Relaxed surfaces of Ti4GaC2 (Cmcm)

Miller indices refer to the conventional cell with roughly a = 3.2 Å, b = 10.5 Å, c = 11.1 Å. A slab's termination, or an adsorbate's site, needn't be the most stable one. Unless it was free, the lattice is the bulk crystal's, which may come from another functional.

A (001) slab with GaTi beyond the crystal's formula (C4Ga3Ti9), relaxed in r2SCAN:
16
Lattice="3.1513 0 0 1.5757 5.2418 0 0 0 25.71" pbc="T T F"
Ga 3.151 1.236 7.195
Ti 3.151 4.361 7.516
Ti 1.576 2.49 8.931
C 3.151 3.827 9.477
Ti 1.576 5.221 10.144
C 1.576 1.408 10.755
Ti 3.151 2.708 11.242
Ti 1.576 0.88 12.855
Ga 1.576 4.076 12.855
Ti 3.151 2.708 14.468
C 1.576 1.408 14.955
Ti 1.576 5.221 15.566
C 3.151 3.827 16.233
Ti 1.576 2.49 16.779
Ti 3.151 4.361 18.194
Ga 3.151 1.236 18.515

A (001) slab with GaTi4 beyond the crystal's formula (C10Ga6Ti24), relaxed in r2SCAN:
40
Lattice="5.4735 0 0 -1.8144 6.0358 0 0 0 31.2149" pbc="T T F"
Ti -0.055 1.79 7.792
Ga -0.484 4.713 8.21
Ti 2.029 3.754 8.84
Ti 2.737 0.898 8.907
C 0.947 1.961 9.446
Ti 5.411 0.084 10.188
Ti 4.565 2.919 10.261
C 2.799 4.132 10.725
C 3.65 1.091 10.799
Ti 1.947 2.242 11.238
Ti 1.065 5.245 11.186
Ga 1.118 0.319 12.849
Ti 3.245 4.279 12.822
Ti 4.166 1.242 12.856
Ga 0.199 3.369 12.855
Ti 1.96 2.235 14.462
Ti 1.061 5.254 14.458
C 2.757 4.119 14.946
C 3.668 1.103 14.961
Ti 0 0 15.607
Ti -0.907 3.018 15.607
C 0.902 1.917 16.269
C -0.008 4.933 16.254
Ti 2.598 0.782 16.757
Ti 1.699 3.801 16.753
Ti 0.414 1.757 18.393
Ga 3.46 2.667 18.36
Ti -0.507 4.794 18.359
Ga 2.541 5.717 18.366
Ti 2.594 0.79 20.029
Ti 1.712 3.794 19.977
C 0.009 4.945 20.416
C 0.86 1.903 20.49
Ti -0.906 3.117 20.954
Ti -1.752 5.951 21.027
C 2.712 4.075 21.769
Ti 0.922 5.138 22.308
Ti 1.63 2.282 22.375
Ga 4.143 1.323 23.005
Ti 3.714 4.246 23.423

A (001) slab with Ga3Ti4 beyond the crystal's formula (C10Ga8Ti24), relaxed in r2SCAN:
42
Lattice="5.4735 0 0 -1.8144 6.0358 0 0 0 31.2149" pbc="T T F"
Ga 0.947 0.286 7.307
Ti 4.26 1.602 7.645
Ga 3.414 4.203 8.093
Ti 1.8 2.134 8.882
Ti 0.859 5.235 8.897
C 3.627 1.08 9.444
Ti 0.013 0.101 10.199
Ti -0.846 2.935 10.24
C -0.06 4.922 10.735
C 0.909 1.916 10.781
Ti 2.614 0.777 11.23
Ti 1.686 3.811 11.217
Ti -0.501 4.774 12.826
Ti 0.401 1.775 12.859
Ga 3.446 2.687 12.854
Ga 2.554 5.697 12.854
Ti 2.605 0.782 14.463
Ti 1.694 3.801 14.456
C -0.006 4.934 14.946
C 0.9 1.915 14.961
Ti 0 0 15.607
Ti -0.907 3.018 15.607
C 3.665 1.102 16.269
C 2.76 4.12 16.254
Ti 1.965 2.234 16.759
Ti 1.054 5.253 16.752
Ga 1.106 0.339 18.361
Ti 4.161 1.262 18.389
Ga 0.213 3.349 18.361
Ti 3.258 4.261 18.356
Ti 1.973 2.225 19.998
Ti 1.045 5.259 19.985
C 2.75 4.12 20.434
C 3.72 1.114 20.48
Ti 4.505 3.101 20.975
Ti 3.646 5.935 21.016
C 0.032 4.956 21.771
Ti 2.8 0.801 22.318
Ti 1.859 3.901 22.333
Ga 0.245 1.833 23.122
Ti -0.601 4.434 23.57
Ga 2.712 5.75 23.908
